Relaxed structures from a DFT study of Ti substituting for Al at the Σ5 (210)[001] symmetric tilt grain boundary in L12 Al3Sc

They can include metastable forms and reference structures, such as a clean host or a free molecule. Learned potentials proposed many of the starting structures, and made any amorphous part.

A slab (Al125Sc42Ti), relaxed in r2SCAN with the first 24 atoms held:
168
Lattice="12.2598 0 0 0 9.1379 0 0 0 38.92" pbc="T T F"
Al 0.001 6.84 17.536
Al 4.088 6.84 17.536
Al 8.174 6.84 17.536
Al 2.044 8.568 18.208
Al 6.131 8.568 18.208
Al 10.217 8.568 18.208
Sc 0.001 3.914 18.576
Sc 4.088 3.914 18.576
Sc 8.174 3.914 18.576
Al 2.044 6.105 19.265
Al 6.131 6.105 19.265
Al 10.217 6.105 19.265
Al 2.044 1.536 19.653
Al 6.131 1.536 19.653
Al 10.217 1.536 19.653
Sc 0.001 8.483 20.342
Sc 4.088 8.483 20.342
Sc 8.174 8.483 20.342
Al 2.044 3.999 20.71
Al 6.131 3.999 20.71
Al 10.217 3.999 20.71
Al 0.001 2.271 21.382
Al 4.088 2.271 21.382
Al 8.174 2.271 21.382
Al 2.037 7.718 6.492
Al 6.124 7.718 6.492
Al 10.211 7.718 6.492
Sc 4.082 0.462 7.274
Sc 8.169 0.462 7.274
Sc 12.255 0.462 7.274
Al 2.037 5.131 7.48
Al 6.123 5.131 7.48
Al 10.21 5.131 7.48
Al 4.082 6.809 8.113
Al 8.168 6.809 8.113
Al 12.255 6.809 8.113
Al 2.041 2.308 8.268
Al 6.127 2.308 8.268
Al 10.214 2.308 8.268
Al 2.039 8.656 9.12
Al 6.126 8.656 9.12
Al 10.213 8.656 9.12
Sc 4.082 4.128 9.24
Sc 8.169 4.128 9.239
Sc 12.256 4.128 9.24
Al 4.083 1.377 10.038
Al 8.169 1.377 10.038
Al 12.256 1.377 10.038
Al 2.039 5.964 10.127
Al 6.125 5.964 10.127
Al 10.212 5.964 10.127
Al 2.04 3.197 11.015
Al 6.127 3.197 11.015
Al 10.213 3.197 11.015
Sc 4.083 7.787 11.018
Sc 8.169 7.787 11.018
Sc 12.256 7.787 11.018
Al 2.04 0.476 11.906
Al 6.127 0.476 11.906
Al 10.213 0.476 11.906
Al 4.083 5.045 11.953
Al 8.169 5.045 11.953
Al 12.256 5.045 11.953
Sc 4.084 2.298 12.839
Sc 8.17 2.298 12.839
Sc 12.257 2.298 12.839
Al 2.041 6.865 12.859
Al 6.127 6.865 12.859
Al 10.214 6.865 12.859
Al 2.041 4.128 13.8
Al 6.128 4.128 13.799
Al 10.214 4.128 13.8
Al 4.083 8.695 13.766
Al 8.17 8.695 13.766
Al 12.257 8.695 13.766
Al 2.04 1.369 14.645
Al 6.127 1.369 14.645
Al 10.213 1.369 14.645
Sc 4.084 5.964 14.721
Sc 8.171 5.964 14.721
Sc 12.257 5.964 14.721
Al -0.001 3.232 15.619
Al 4.086 3.232 15.619
Al 8.172 3.232 15.619
Al 2.041 7.78 15.587
Al 6.127 7.781 15.587
Al 10.214 7.781 15.587
Sc 0 0.467 16.507
Sc 4.086 0.467 16.506
Sc 8.173 0.467 16.507
Al 2.042 5.036 16.596
Al 6.129 5.036 16.596
Al 10.215 5.036 16.596
Al 2.044 2.37 17.192
Al 6.13 2.369 17.192
Al 10.217 2.37 17.192
Al 2.044 6.942 21.724
Al 6.132 6.943 21.724
Al 10.215 6.943 21.724
Al 2.042 0.471 22.322
Al 6.13 0.471 22.323
Al 10.215 0.471 22.323
Sc 4.088 5.04 22.405
Sc 8.174 5.04 22.407
Sc 12.258 5.04 22.405
Al 2.041 3.215 23.333
Al 6.129 3.216 23.333
Al 10.213 3.216 23.333
Al 4.088 7.805 23.297
Al 8.172 7.805 23.299
Al 12.257 7.805 23.297
Sc -0.001 1.399 24.201
Sc 4.083 1.399 24.2
Sc 8.171 1.398 24.202
Al 2.04 5.94 24.267
Al 6.13 5.942 24.27
Al 10.212 5.942 24.271
Al 4.086 4.13 25.148
Al 8.171 4.13 25.15
Al 12.255 4.131 25.148
Al 2.041 8.698 25.11
Al 6.128 8.703 25.124
Al 10.215 8.703 25.124
Al 2.041 2.297 26.067
Al 6.128 2.303 26.063
Al 10.215 2.302 26.063
Sc 4.086 6.873 26.069
Sc 8.171 6.875 26.074
Sc 12.255 6.873 26.07
Al 0.006 0.484 26.971
Al 4.073 0.484 26.97
Al 8.17 0.48 26.975
Al 2.041 5.047 26.994
Al 6.129 5.049 27.01
Al 10.213 5.049 27.011
Sc 0.006 3.224 27.891
Sc 4.075 3.223 27.89
Sc 8.17 3.221 27.905
Al 2.041 7.786 27.882
Al 6.129 7.778 27.901
Al 10.213 7.779 27.901
Al 6.122 1.408 28.804
Al 10.219 1.408 28.804
Al 2.04 1.404 28.92
Al 4.092 5.946 28.857
Al 12.249 5.946 28.858
Al 8.171 5.954 28.873
Sc 0.002 8.696 29.67
Sc 4.08 8.696 29.667
Sc 8.17 8.71 29.701
Al 2.041 4.15 29.774
Al 6.119 4.085 29.796
Al 10.221 4.084 29.796
Al 2.039 6.899 30.61
Al 6.132 6.883 30.642
Al 10.209 6.883 30.642
Al 0.048 2.235 30.793
Al 4.032 2.236 30.786
Al 8.168 2.251 30.828
Al 6.064 0.564 31.462
Al 10.271 0.567 31.46
Ti 2.048 0.406 31.63
Sc 8.169 5.048 31.635
Sc 0.001 5.074 31.623
Sc 4.079 5.075 31.623
Al 2.04 3.124 32.347
Al 6.12 3.169 32.41
Al 10.214 3.17 32.412

A slab (Al125Sc42Ti, net moment 1.3 μB), relaxed in r2SCAN with the first 24 atoms held:
168
Lattice="12.2598 0 0 0 9.1379 0 0 0 38.92" pbc="T T F"
Al 0.001 6.84 17.536
Al 4.088 6.84 17.536
Al 8.174 6.84 17.536
Al 2.044 8.568 18.208
Al 6.131 8.568 18.208
Al 10.217 8.568 18.208
Sc 0.001 3.914 18.576
Sc 4.088 3.914 18.576
Sc 8.174 3.914 18.576
Al 2.044 6.105 19.265
Al 6.131 6.105 19.265
Al 10.217 6.105 19.265
Al 2.044 1.536 19.653
Al 6.131 1.536 19.653
Al 10.217 1.536 19.653
Sc 0.001 8.483 20.342
Sc 4.088 8.483 20.342
Sc 8.174 8.483 20.342
Al 2.044 3.999 20.71
Al 6.131 3.999 20.71
Al 10.217 3.999 20.71
Al 0.001 2.271 21.382
Al 4.088 2.271 21.382
Al 8.174 2.271 21.382
Al 2.038 7.721 6.491
Al 6.124 7.721 6.491
Al 10.211 7.721 6.491
Sc 4.082 0.466 7.272
Sc 8.169 0.465 7.272
Sc 12.256 0.465 7.272
Al 2.037 5.135 7.479
Al 6.124 5.135 7.478
Al 10.21 5.135 7.478
Al 4.082 6.813 8.111
Al 8.169 6.813 8.111
Al 12.255 6.812 8.111
Al 2.041 2.311 8.267
Al 6.127 2.311 8.267
Al 10.214 2.311 8.267
Al 2.04 8.659 9.118
Al 6.126 8.659 9.118
Al 10.213 8.659 9.119
Sc 4.083 4.131 9.238
Sc 8.169 4.131 9.238
Sc 12.256 4.131 9.238
Al 4.083 1.38 10.036
Al 8.17 1.38 10.036
Al 12.256 1.38 10.036
Al 2.039 5.967 10.126
Al 6.126 5.967 10.127
Al 10.212 5.967 10.126
Al 2.04 3.2 11.014
Al 6.127 3.2 11.014
Al 10.213 3.2 11.014
Sc 4.083 7.79 11.017
Sc 8.169 7.79 11.017
Sc 12.256 7.79 11.017
Al 2.041 0.478 11.905
Al 6.127 0.478 11.905
Al 10.214 0.478 11.905
Al 4.083 5.047 11.951
Al 8.17 5.047 11.951
Al 12.256 5.047 11.951
Sc 4.084 2.3 12.838
Sc 8.17 2.3 12.838
Sc 12.257 2.3 12.838
Al 2.041 6.867 12.858
Al 6.127 6.867 12.858
Al 10.214 6.867 12.858
Al 2.041 4.129 13.798
Al 6.128 4.129 13.799
Al 10.214 4.13 13.798
Al 4.083 8.696 13.765
Al 8.17 8.696 13.765
Al 12.257 8.696 13.765
Al 2.04 1.37 14.644
Al 6.127 1.37 14.644
Al 10.213 1.371 14.644
Sc 4.084 5.965 14.72
Sc 8.171 5.965 14.72
Sc 12.258 5.965 14.721
Al -0.001 3.232 15.618
Al 4.086 3.232 15.618
Al 8.172 3.232 15.618
Al 2.041 7.782 15.586
Al 6.127 7.781 15.586
Al 10.214 7.782 15.586
Sc 0 0.467 16.506
Sc 4.086 0.467 16.506
Sc 8.173 0.467 16.506
Al 2.042 5.037 16.596
Al 6.129 5.038 16.596
Al 10.215 5.037 16.596
Al 2.044 2.37 17.192
Al 6.13 2.37 17.192
Al 10.216 2.37 17.192
Al 2.042 6.941 21.725
Al 6.13 6.94 21.726
Al 10.218 6.941 21.725
Al 2.042 0.47 22.321
Al 6.129 0.469 22.325
Al 10.217 0.47 22.321
Sc 0 5.038 22.413
Sc 4.087 5.039 22.409
Sc 8.173 5.038 22.409
Al 2.041 3.214 23.333
Al 6.128 3.213 23.332
Al 10.215 3.213 23.333
Al -0.001 7.804 23.297
Al 4.085 7.803 23.298
Al 8.174 7.803 23.299
Sc 4.08 1.397 24.202
Sc 8.177 1.397 24.202
Sc 12.258 1.396 24.197
Al 2.041 5.941 24.272
Al 6.128 5.941 24.273
Al 10.216 5.941 24.273
Al 4.085 4.129 25.15
Al 8.171 4.128 25.15
Al 2.039 8.697 25.117
Al 6.128 8.699 25.12
Al 10.217 8.696 25.117
Al 12.258 4.13 25.15
Al 2.041 2.293 26.069
Al 6.128 2.302 26.054
Al 10.215 2.293 26.069
Sc 4.081 6.87 26.076
Sc 8.175 6.869 26.076
Sc 12.258 6.876 26.078
Al 4.081 0.476 26.967
Al 8.173 0.476 26.967
Al 12.258 0.481 26.972
Al 6.129 5.043 27.002
Al 2.046 5.05 27.022
Al 10.212 5.05 27.02
Sc 4.095 3.215 27.891
Sc 8.16 3.215 27.89
Sc 12.257 3.231 27.876
Al 2.046 7.781 27.906
Al 6.128 7.764 27.897
Al 10.209 7.78 27.906
Al 2.01 1.424 28.844
Al 6.128 1.391 28.788
Al 10.245 1.423 28.843
Al 4.089 5.938 28.875
Al 8.166 5.937 28.875
Al 12.257 5.941 28.875
Sc 4.091 8.697 29.676
Sc 8.164 8.696 29.676
Sc 12.257 8.661 29.711
Al 2.024 4.083 29.802
Al 6.128 4.071 29.797
Al 10.23 4.082 29.803
Al 2.083 6.863 30.648
Al 6.128 6.876 30.63
Al 10.171 6.862 30.647
Al 4.085 2.244 30.772
Al 8.168 2.245 30.772
Ti 12.257 2.293 30.822
Al 2.018 0.57 31.432
Al 6.126 0.574 31.45
Al 10.238 0.571 31.432
Sc 4.133 5.041 31.648
Sc 8.119 5.042 31.65
Sc 12.256 5.085 31.681
Al 6.125 3.114 32.425
Al 2.073 3.169 32.374
Al 10.178 3.169 32.372
